Relaxed structures from a DFT study of C on O's site in a stack of amorphous HfO2 between TaN(001) electrodes

They can include metastable forms and reference structures, such as a clean host or a free molecule. Learned potentials proposed many of the starting structures, and made any amorphous part.

A periodic cell (CHf57N65O113Ta65), relaxed in r2SCAN:
301
Lattice="11.2093 0 0 0 11.2093 0 0.0931 0.4669 27.5963" pbc="T T T"
Ta 7.05 1.594 0.027
N 10.974 4.522 0.025
N 8.418 6.269 0.047
Ta 8.225 8.523 0.036
Ta 2.979 0.711 0.134
Ta 4.701 3.133 0.117
Ta 6.351 5.616 0.059
Ta 10.522 6.931 0.058
N 5.788 8.03 0.13
Ta 0.991 9.317 0.071
Ta 9.768 10.892 0.068
N 0.705 0.248 0.182
N 9.305 1.937 0.2
Ta 0.342 2.365 0.212
Ta 1.958 4.803 0.153
Ta 3.556 7.52 0.199
N 3.277 9.744 0.242
Ta 5.377 10.396 0.173
N 7.586 10.63 0.169
Ta 1.588 7.19 2.03
Ta 2.327 2.911 2.109
N 8.877 4.202 2.084
Ta 3.962 5.478 2.071
N 7.946 8.32 2.052
Ta 4.971 1.141 2.151
Ta 6.713 3.672 2.158
N 6.186 5.829 2.171
Ta 8.389 6.24 2.244
N 10.602 6.718 2.235
Ta 10.125 8.901 2.189
N 9.647 11.196 2.222
N 2.703 0.789 2.256
Ta 9.164 2.123 2.311
N 0.189 2.327 2.335
N 4.51 3.32 2.285
N 1.2 9.248 2.284
N 5.523 10.161 2.268
Ta 0.582 0.091 2.395
N 7.13 1.463 2.409
N 1.834 5.058 2.411
N 3.692 7.678 2.412
Ta 5.853 7.983 2.427
Ta 3.341 9.88 2.435
Ta 7.652 10.468 2.374
Ta 10.943 4.54 2.456
N 4.184 5.319 4.304
Ta 7.953 8.485 4.276
Ta 2.824 0.552 4.4
N 4.915 1.157 4.351
Ta 0.142 2.58 4.435
N 6.719 3.797 4.372
Ta 8.935 4.139 4.373
Ta 6.239 6.008 4.371
Ta 10.502 6.623 4.421
N 1.503 7.214 4.369
Ta 9.842 10.937 4.417
N 9.252 1.868 4.517
N 2.37 2.873 4.469
Ta 1.044 9.434 4.488
Ta 5.357 10.237 4.462
N 0.687 0.45 4.583
Ta 4.621 3.241 4.618
Ta 2.067 5.114 4.588
N 8.379 6.307 4.576
Ta 3.756 7.462 4.566
N 10.135 8.771 4.558
N 3.225 9.598 4.643
N 7.577 10.646 4.634
Ta 7.063 1.569 4.662
N 11.111 4.644 4.721
N 5.814 8.144 4.708
N 8.004 8.415 6.338
N 2.943 0.814 6.565
Ta 5.081 1.256 6.622
N 0.153 2.329 6.625
N 8.779 4.286 6.583
Ta 4.031 5.541 6.627
N 6.261 5.802 6.614
N 10.627 6.71 6.634
N 0.98 9.156 6.601
Ta 9.195 2.101 6.701
Ta 6.735 3.59 6.663
N 1.876 4.859 6.67
Ta 1.625 7.038 6.678
N 3.691 7.773 6.729
N 5.36 10.246 6.681
N 9.742 11.061 6.655
Ta 0.79 0.193 6.777
N 7.235 1.318 6.806
N 4.457 3.401 6.769
Ta 3.094 9.886 6.777
Ta 2.283 2.781 6.918
Ta 5.928 8.043 6.869
Ta 10.026 8.847 6.947
Ta 10.92 4.51 6.964
Ta 8.395 6.429 6.964
Ta 7.593 10.375 7.014
Ta 2.761 0.724 8.803
N 4.935 1.058 8.813
N 6.783 3.838 8.841
Ta 1.957 5.154 8.794
N 4.114 5.465 8.831
N 1.598 7.235 8.819
Ta 0.99 9.324 8.787
Ta 7.018 1.708 8.893
N 9.263 1.958 8.876
Ta 0.206 2.538 8.864
Ta 8.975 4.12 8.896
Ta 6.233 6.011 8.861
Ta 10.545 6.834 8.87
Ta 3.921 7.647 8.863
Ta 5.438 10.043 8.89
Ta 9.802 11.044 8.852
N 0.638 0.352 8.998
Ta 4.706 3.239 9.011
N 3.2 9.753 8.989
N 2.443 2.944 9.112
N 11.094 4.734 9.229
N 8.438 6.279 9.217
Ta 7.999 8.47 9.219
N 7.575 10.694 9.159
N 10.102 8.921 9.316
N 5.94 8.051 9.662
O 1.122 9.299 10.84
O 6.875 1.387 10.876
O 3.008 0.747 10.959
O 0.28 2.647 11.023
O 9.118 4.237 10.976
O 1.909 5.087 10.965
O 6.39 5.839 10.98
O 10.483 6.816 11.045
O 3.638 7.701 10.97
O 5.064 10.153 11.028
O 9.72 11.192 11.024
C 4.663 3.147 11.071
Hf 2.574 2.91 11.249
Hf 7.747 10.771 11.31
Hf 11.02 4.779 11.548
Hf 8.341 6.106 11.452
Hf 3.004 9.77 11.459
Hf 10.473 9.051 11.555
Hf 5.679 7.672 11.739
Hf 5.014 1.079 11.822
Hf 10.858 1.366 12.549
Hf 2.751 6.376 12.464
O 4.684 6.135 12.776
O 7.47 7.37 12.848
O 0.065 10.588 12.812
O 6.449 11.209 12.84
Hf 5.291 4.162 12.91
O 2.434 8.336 12.956
O 1.798 1.945 13.068
O 3.046 4.276 13.103
O 9.603 5.514 13.083
O 7.266 4.238 13.235
O 8.976 1.749 13.277
O 0.931 5.704 13.278
O 8.664 10.019 13.282
O 3.367 10.731 13.255
O 10.899 3.411 13.393
O 10.597 8.184 13.476
O 4.929 2.167 13.617
O 5.271 8.589 13.646
Hf 8.927 3.752 14.132
Hf 7.626 0.514 14.328
Hf 1.562 3.745 14.258
Hf 7.251 8.446 14.521
O 0.188 0.992 14.646
Hf 10.795 6.513 14.602
Hf 3.489 8.815 14.606
Hf 10.466 9.95 14.582
Hf 2.368 0.63 14.704
O 3.015 6.89 15.031
O 5.221 4.328 15.127
O 1.654 9.917 15.106
O 6.996 2.051 15.39
O 6.58 10.183 15.351
O 2.741 2.699 15.498
O 4.167 0.444 15.647
O 9.397 5.333 15.572
O 9.099 11.342 15.636
Hf 4.874 2.403 15.745
O 9.024 8.695 15.687
O 0.788 4.976 15.772
O 6.681 7.069 15.766
O 9.426 2.798 16.043
O 0.582 7.597 16.028
Hf 10.846 1.258 16.547
Hf 5.983 5.475 16.571
O 10.909 10.317 16.61
O 3.594 9.268 16.707
Hf 2.174 6.19 16.76
O 1.66 0.839 16.945
Hf 5.446 10.564 17.03
Hf 1.297 9.245 17.111
O 4.126 5.744 17.237
O 5.743 1.389 17.341
O 7.048 3.874 17.303
Hf 10.138 4.497 17.297
Hf 7.791 1.834 17.391
O 0.356 3.018 17.425
Hf 9.049 9.772 17.472
O 7.39 10.905 17.75
O 4.125 3.076 17.941
O 9.578 0.704 18.074
O 2.199 7.625 18.101
Hf 2.099 2.421 18.199
O 5.621 8.855 18.267
O 8.812 5.589 18.442
O 11.256 5.913 18.457
O 10.76 8.73 18.509
O 9.213 3.127 18.64
O 2.253 4.699 18.582
O 8.202 8.291 18.648
O 4.327 11.035 18.738
O 6.176 5.789 18.754
Hf 3.691 8.937 18.912
O 1.889 10 18.965
Hf 4.949 1.615 19.332
O 6.928 2.278 19.342
Hf 4.226 5.037 19.251
Hf 7.508 4.295 19.365
Hf 9.723 7.163 19.395
O 0.785 1.604 19.596
O 4.191 7.105 19.631
Hf 6.436 7.705 19.739
Hf 9.99 1.579 19.913
O 3.103 2.189 20.094
Hf 1.269 5.657 20.144
O 10.404 10.804 20.367
Hf 0.781 9.629 20.539
O 5.439 3.93 20.623
O 8.374 0.715 20.769
O 8 6.65 20.769
O 1.653 7.648 20.89
O 0.748 3.93 20.979
O 3.178 5.341 21.047
O 10.61 6.007 21.024
O 4.202 9.218 20.97
O 7.069 9.268 21.005
O 5.532 0.838 21.107
O 8.421 3.557 21.068
O 10.218 8.526 21.1
Hf 1.578 1.974 21.525
O 5.616 6.865 21.529
Hf 8.859 10.164 21.66
Hf 7.162 1.892 21.823
O 10.656 2.046 21.828
O 1.686 10.973 21.775
Hf 3.558 7.402 21.854
Hf 10.107 4.19 22.031
Hf 5.589 10.236 22.149
Hf 4.582 4.248 22.558
Hf 7.231 6.885 22.709
O 2.891 3.068 22.793
Hf 10.452 7.313 22.757
O 7.182 11.267 22.897
O 9.163 5.765 23.149
O 8.703 8.446 23.175
O 9.854 11.053 23.187
O 5.839 2.591 23.274
O 6.493 5.053 23.332
O 2.644 8.672 23.316
O 8.68 2.683 23.407
O 3.901 6.02 23.382
O 5.919 8.544 23.447
O 4.234 11.131 23.422
O 11.181 3.768 23.645
O 0.788 6.371 23.617
O 1.208 1.347 23.663
Hf 2.326 10.711 23.82
O 11.213 8.881 23.872
Hf 10.383 1.691 24.046
Hf 7.389 3.754 24.703
Hf 2.267 2.918 24.821
Hf 9.564 9.752 24.815
Hf 5.25 1.206 24.893
O 4.229 3.764 24.881
Hf 1.507 7.877 25.007
Hf 11.076 5.046 25.262
O 3.075 1.16 25.364
Hf 4.19 5.768 25.411
O 7.12 1.878 25.491
O 6.114 6.546 25.548
Hf 5.833 8.594 25.479
O 9.842 0.484 25.602
O 9.115 4.438 25.562
O 2.01 5.179 25.567
O 10.759 6.999 25.646
O 3.714 7.826 25.605
O 7.834 8.997 25.622
O 1.659 9.881 25.561
O 0.373 2.842 25.743
O 5.505 10.573 25.683
N 6.655 4.134 26.681
N 10.341 9.381 26.72
N 5.031 1.642 26.917
N 1.595 7.524 27.335
N 2.612 3.236 27.373
N 4.223 5.781 27.511
Ta 8.694 4.471 27.593
